Relaxed surfaces of Ca5S8Si4Na2 (P-3m1)

Miller indices refer to the conventional cell with roughly a = 4.0 Å, c = 30.1 Å. A slab's termination, or an adsorbate's site, needn't be the most stable one. Unless it was free, the lattice is the bulk crystal's, which may come from another functional.

A (0001) slab (5 Ca, 2 Na, 8 S and 4 Si atoms), relaxed in r2SCAN+rVV10:
19
Lattice="4.0689 0 0 -2.0345 3.5238 0 0 0 42.8144" pbc="T T F"
Na 0 2.349 7.556
S 2.034 1.175 8.413
Si 2.034 1.175 10.558
Si 0 2.349 11.281
S 0 2.349 13.429
Ca 2.034 1.175 14.912
S 0 0 16.544
Ca 0 2.349 18.165
S 2.034 1.175 19.786
Ca 0 0 21.407
S 0 2.349 23.028
Ca 2.034 1.175 24.649
S 0 0 26.271
Ca 0 2.349 27.902
S 2.034 1.175 29.386
Si 2.034 1.175 31.533
Si 0 2.349 32.256
S 0 2.349 34.402
Na 2.034 1.175 35.259
